Relaxed crystal structures

CdAl2Br8 (Pc), relaxed in r2SCAN+rVV10:
{"group": "Pc", "cell": {"a": 7.424, "b": 6.81, "c": 13.509, "beta": 92.5}, "sites": [["Cd", "2a", 0, 0.247, 0], ["Al", "2a", 0.1514, 0.07, 0.2357], ["Al", "2a", 0.5635, 0.4278, 0.0397], ["Br", "2a", 0.0499, 0.3871, 0.1966], ["Br", "2a", 0.1659, 0.0798, 0.579], ["Br", "2a", 0.3005, 0.44, 0.9367], ["Br", "2a", 0.4161, 0.0656, 0.3225], ["Br", "2a", 0.5389, 0.4147, 0.6846], ["Br", "2a", 0.6607, 0.1034, 0.0582], ["Br", "2a", 0.7883, 0.4291, 0.4454], ["Br", "2a", 0.9165, 0.0871, 0.8144]]}

BaCdAlF7 (P2/c), relaxed in r2SCAN+rVV10:
{"group": "P2/n", "cell": {"a": 5.272, "b": 5.307, "c": 18.704, "beta": 92.05}, "sites": [["Cd", "2f", 0.75, 0.3029, 0.25], ["Cd", "2e", 0.25, 0.828, 0.25], ["Ba", "4g", 0.2527, 0.2638, 0.4322], ["Al", "4g", 0.6958, 0.7306, 0.3805], ["F", "4g", 0.5816, 0.9984, 0.3293], ["F", "4g", 0.9351, 0.6471, 0.3178], ["F", "4g", 0.4749, 0.5384, 0.3233], ["F", "4g", 0.0783, 0.1468, 0.3068], ["F", "4g", 0.901, 0.9082, 0.4366], ["F", "4g", 0.7712, 0.4508, 0.4323], ["F", "4g", 0.4383, 0.78, 0.4409]]}

Cd3Al2F12 (Ia-3d), relaxed in r2SCAN+rVV10:
{"group": "Ia-3d", "cell": {"a": 11.766}, "sites": [["Cd", "24c", 0.125, 0, 0.25], ["Al", "16a", 0, 0, 0], ["F", "96h", 0.0296, 0.053, 0.6416]]}

NaLiCd2Al2F12 (I41/acd), relaxed in r2SCAN+rVV10:
{"group": "I4_1/acd", "origin": 2, "cell": {"a": 11.825, "c": 11.906}, "sites": [["Cd", "16e", 0.124, 0, 0.25], ["Na", "8b", 0, 0.25, 0.125], ["Li", "8a", 0, 0.25, 0.375], ["Al", "16c", 0, 0, 0], ["F", "32g", 0.0247, 0.0513, 0.6398], ["F", "32g", 0.6424, 0.0278, 0.0495], ["F", "32g", 0.0513, 0.6415, 0.034]]}

LiCdAlF6 (P6322), relaxed in r2SCAN+rVV10:
{"group": "P6_322", "cell": {"a": 4.902, "c": 9.667}, "sites": [["Cd", "2a", 0, 0, 0], ["Li", "2c", "1/3", "2/3", 0.25], ["Al", "2d", "2/3", "1/3", 0.25], ["F", "12i", 0.3704, 0.0244, 0.1439]]}

LiCdAlF6 (P6322), relaxed in vdW-DF-cx:
{"group": "P6_322", "cell": {"a": 4.975, "c": 9.723}, "sites": [["Cd", "2a", 0, 0, 0], ["Li", "2c", "1/3", "2/3", 0.25], ["Al", "2d", "2/3", "1/3", 0.25], ["F", "12i", 0.3705, 0.0267, 0.1435]]}

CdAl2F8 (P42/n), relaxed in r2SCAN+rVV10:
{"group": "P4_2/n", "origin": 2, "cell": {"a": 5.084, "c": 11.283}, "sites": [["Cd", "2a", 0.25, 0.25, 0.25], ["Al", "4c", 0, 0, 0], ["F", "4f", 0.25, 0.25, 0.0093], ["F", "4e", 0.75, 0.25, 0.0279], ["F", "8g", 0.0333, -0.0452, 0.1551]]}

LiCdAlF6 (P-6c2), relaxed in r2SCAN+rVV10:
{"group": "P-6c2", "cell": {"a": 4.897, "c": 9.68}, "sites": [["Cd", "2b", 0, 0, 0.25], ["Li", "2c", "1/3", "2/3", 0], ["Al", "2e", "2/3", "1/3", 0], ["F", "12l", 0.37, 0.0239, 0.106]]}

NaCdAlF6 (P6322), relaxed in r2SCAN+rVV10:
{"group": "P6_322", "cell": {"a": 5.201, "c": 9.501}, "sites": [["Cd", "2a", 0, 0, 0], ["Na", "2c", "1/3", "2/3", 0.25], ["Al", "2d", "2/3", "1/3", 0.25], ["F", "12i", 0.375, 0.0562, 0.1403]]}

NaLiCd2Al2F12 (P312), relaxed in r2SCAN+rVV10:
{"group": "P312", "cell": {"a": 5.059, "c": 9.591}, "sites": [["Cd", "2g", 0, 0, 0.2445], ["Li", "1c", "1/3", "2/3", 0], ["Al", "1e", "2/3", "1/3", 0], ["Al", "1d", "1/3", "2/3", 0.5], ["Na", "1f", "2/3", "1/3", 0.5], ["F", "6l", 0.3746, 0.0309, 0.1053], ["F", "6l", 0.3178, -0.0525, 0.3895]]}

NaLiCd2Al2F12 (P312), relaxed in r2SCAN+rVV10:
{"group": "P312", "cell": {"a": 5.144, "c": 9.183}, "sites": [["Cd", "2g", 0, 0, 0.2444], ["Li", "1c", "1/3", "2/3", 0], ["Al", "1e", "2/3", "1/3", 0], ["Al", "1d", "1/3", "2/3", 0.5], ["Na", "1f", "2/3", "1/3", 0.5], ["F", "6l", 0.3795, 0.0333, 0.1092], ["F", "6l", 0.6241, 0.9473, 0.3858]]}

NaLiCd2Al2F12 (P321), relaxed in r2SCAN+rVV10:
{"group": "P321", "cell": {"a": 8.686, "c": 9.802}, "sites": [["Cd", "6g", 0.3717, -0.0034, 0.2443], ["Li", "3e", 0.7061, 0, 0], ["Na", "3f", 0.7236, 0, 0.5], ["Al", "2c", 0, 0, 0.2307], ["Al", "2d", "1/3", "2/3", -0.003], ["Al", "2d", "1/3", "2/3", 0.5027], ["F", "6g", 0.0981, 0.8966, 0.131], ["F", "6g", 0.193, 0.0783, 0.3408], ["F", "6g", 0.4579, 0.862, 0.1024], ["F", "6g", 0.2368, 0.7695, 0.8945], ["F", "6g", 0.4531, 0.8614, 0.6087], ["F", "6g", 0.2485, 0.7765, 0.3949]]}
